Relaxed crystal structures

AgIr(SO4)2 (C2/m), relaxed in HSE06:
{"group": "C2/m", "cell": {"a": 8.074, "b": 5.155, "c": 7.569, "beta": 90.11}, "sites": [["Ag", "2a", 0, 0, 0], ["Ir", "2c", 0, 0, 0.5], ["S", "4i", 0.3544, 0, 0.7061], ["O", "4i", 0.2471, 0, 0.5487], ["O", "4i", 0.2723, 0, 0.874], ["O", "8j", 0.0356, 0.2655, 0.3032]]}

KIr(SO4)2 (C2/m), relaxed in HSE06:
{"group": "C2/m", "cell": {"a": 8.106, "b": 5.159, "c": 8.028, "beta": 95.04}, "sites": [["K", "2a", 0, 0, 0], ["Ir", "2c", 0, 0, 0.5], ["S", "4i", 0.3712, 0, 0.6952], ["O", "4i", 0.2498, 0, 0.5478], ["O", "4i", 0.3049, 0, 0.8556], ["O", "8j", 0.0207, 0.2659, 0.3145]]}

CsIr(SO4)2 (P-3), relaxed in HSE06:
{"group": "P-3", "cell": {"a": 4.808, "c": 9.182}, "sites": [["Cs", "1a", 0, 0, 0], ["Ir", "1b", 0, 0, 0.5], ["S", "2d", "1/3", "2/3", 0.3135], ["O", "2d", "1/3", "2/3", 0.1557], ["O", "6g", 0.3056, 0.3615, 0.3658]]}

CsIr(SO4)2 (C2/m), relaxed in HSE06:
{"group": "C2/m", "cell": {"a": 8.179, "b": 5.194, "c": 8.778, "beta": 96.61}, "sites": [["Cs", "2a", 0, 0, 0], ["Ir", "2c", 0, 0, 0.5], ["S", "4i", 0.3756, 0, 0.677], ["O", "4i", 0.2492, 0, 0.5434], ["O", "4i", 0.3152, 0, 0.8249], ["O", "8j", 0.0176, 0.2678, 0.3322]]}

BaRu(SO4)2 (C2/m), relaxed in HSE06:
{"group": "C2/m", "cell": {"a": 8.351, "b": 5.264, "c": 7.761, "beta": 94.37}, "sites": [["Ba", "2a", 0, 0, 0], ["Ru", "2c", 0, 0, 0.5], ["S", "4i", 0.3704, 0, 0.7076], ["O", "4i", 0.248, 0, 0.5661], ["O", "4i", 0.3095, 0, 0.8816], ["O", "8j", 0.0261, 0.2705, 0.3008]]}

BaRu(SO4)2 (C2/m), relaxed in HSEsol:
{"group": "C2/m", "cell": {"a": 8.186, "b": 5.238, "c": 7.646, "beta": 94.83}, "sites": [["Ba", "2a", 0, 0, 0], ["Ru", "2c", 0, 0, 0.5], ["S", "4i", 0.3745, 0, 0.7066], ["O", "4i", 0.2509, 0, 0.5611], ["O", "4i", 0.3117, 0, 0.8817], ["O", "8j", 0.0201, 0.2703, 0.3006]]}

BaRu(SO4)2 (P-3), relaxed in HSE06:
{"group": "P-3", "cell": {"a": 4.956, "c": 7.64}, "sites": [["Ba", "1a", 0, 0, 0], ["Ru", "1b", 0, 0, 0.5], ["S", "2d", "1/3", "2/3", 0.2682], ["O", "2d", "1/3", "2/3", 0.0745], ["O", "6g", 0.284, 0.3611, 0.3247]]}

RaRu(SO4)2 (P-3), relaxed in HSE06:
{"group": "P-3", "cell": {"a": 4.995, "c": 7.796}, "sites": [["Ra", "1a", 0, 0, 0], ["Ru", "1b", 0, 0, 0.5], ["S", "2d", "1/3", "2/3", 0.2756], ["O", "2d", "1/3", "2/3", 0.0853], ["O", "6g", 0.2838, 0.3632, 0.3306]]}

MgRu(SO4)2 (C2/m), relaxed in HSE06:
{"group": "C2/m", "cell": {"a": 8.059, "b": 5.199, "c": 6.424, "beta": 90.42}, "sites": [["Mg", "2a", 0, 0, 0], ["Ru", "2c", 0, 0, 0.5], ["S", "4i", 0.3481, 0, 0.2564], ["O", "4i", 0.243, 0, 0.0727], ["O", "4i", 0.2578, 0, 0.4506], ["O", "8j", 0.4581, 0.233, 0.2484]]}

MgRu(SO4)2 (C2/m), relaxed in HSEsol:
{"group": "C2/m", "cell": {"a": 7.979, "b": 5.166, "c": 6.328, "beta": 90.29}, "sites": [["Mg", "2a", 0, 0, 0], ["Ru", "2c", 0, 0, 0.5], ["S", "4i", 0.3493, 0, 0.2572], ["O", "4i", 0.2442, 0, 0.071], ["O", "4i", 0.258, 0, 0.4539], ["O", "8j", 0.4602, 0.2335, 0.2491]]}

CsIr(SO4)2 (R-3), relaxed in HSE06:
{"group": "R-3", "cell": {"a": 4.806, "c": 27.479}, "sites": [["Cs", "3b", 0, 0, 0.5], ["Ir", "3a", 0, 0, 0], ["S", "6c", 0, 0, 0.2713], ["O", "6c", 0, 0, 0.2186], ["O", "18f", 0.3088, 0.3628, 0.9555]]}

CsIr(SO4)2 (C2/m), relaxed in HSE06:
{"group": "C2/m", "cell": {"a": 8.219, "b": 5.193, "c": 8.915, "beta": 106.17}, "sites": [["Cs", "2b", 0, 0.5, 0], ["Ir", "2c", 0, 0, 0.5], ["S", "4i", 0.7013, 0, 0.6779], ["O", "4i", 0.7688, 0, 0.5413], ["O", "4i", 0.8263, 0, 0.8277], ["O", "8j", 0.909, 0.2683, 0.3298]]}

CsIr(SO4)2 (P-1), relaxed in HSE06:
{"group": "P-1", "cell": {"a": 4.84, "b": 4.92, "c": 8.961, "alpha": 105.43, "beta": 102.19, "gamma": 62.92}, "sites": [["Cs", "1e", 0.5, 0.5, 0], ["Ir", "1b", 0, 0, 0.5], ["S", "2i", 0.6799, 0.7224, 0.6782], ["O", "2i", 0.7808, 0.7717, 0.5483], ["O", "2i", 0.8326, 0.7979, 0.8294], ["O", "2i", 0.664, 0.0842, 0.3142], ["O", "2i", 0.2721, 0.6097, 0.3558]]}
